Relaxed point defects in NaTaN2 (R-3m)

Each is one defect in a periodic cell, named by the atoms that it adds and removes. Nearby atoms may have rearranged, and its site needn't be the most stable one. Unless it was free, the lattice is the bulk crystal's, which may come from another functional.

One interstitial He atom (HeN26Na13Ta13), relaxed in r2SCAN with the lattice free:
53
Lattice="-4.6909 -4.5138 5.6771 -6.2546 1.8055 -5.6771 1.5636 -6.3194 -5.6771" pbc="T T T"
Ta -3.122 -5.419 -8.597
Ta -4.731 -2.687 -8.516
Ta -6.255 -5.417 -8.319
N -6.25 -7.212 -7.398
N -4.702 -4.514 -7.398
N -6.243 -1.788 -7.411
Na -9.283 -8.959 -5.689
Na -1.673 -6.268 -5.689
Na -3.154 -3.601 -5.685
Na -4.681 -0.909 -5.675
Na -7.828 -6.322 -5.641
Na -4.684 -6.327 -5.641
Na -6.252 -3.601 -5.641
N -7.812 -8.126 -3.911
N -4.68 -8.119 -3.923
N -1.592 -8.138 -3.892
N -9.382 -5.429 -3.923
N -6.255 -5.417 -3.91
N -3.13 -5.411 -3.911
N 0.002 -5.385 -3.892
N -7.822 -2.713 -3.911
N -4.702 -2.702 -3.923
N -1.57 -2.739 -3.939
N -6.229 -0.018 -3.892
Ta -1.565 -4.508 -2.92
Ta -3.126 -7.268 -2.839
Ta -6.268 -7.21 -2.801
Ta -7.801 -4.508 -2.801
Ta -4.695 -4.532 -2.801
Ta -6.216 -1.782 -2.839
Ta -3.131 -1.829 -2.812
N -1.564 -0.903 -1.839
N -6.239 -9.03 -1.743
N -3.148 -9.027 -1.734
N -7.808 -6.314 -1.734
N -4.701 -6.313 -1.734
N -1.557 -6.329 -1.721
N -9.392 -3.624 -1.743
N -6.255 -3.623 -1.734
N -3.133 -3.596 -1.743
N -4.681 -0.921 -1.734
Na -4.691 -8.114 0.002
Na -6.255 -5.417 0.032
Na -3.123 -5.445 -0.008
Na -1.553 -2.828 -0.012
Na -7.796 -2.691 -0.008
Na -4.701 -2.714 0.002
He -1.564 -0.903 0.339
N -7.842 -4.492 1.738
N -4.661 -4.504 1.738
Ta -3.132 -3.615 2.757
Ta -4.668 -6.311 2.865
Ta -6.273 -3.596 2.865
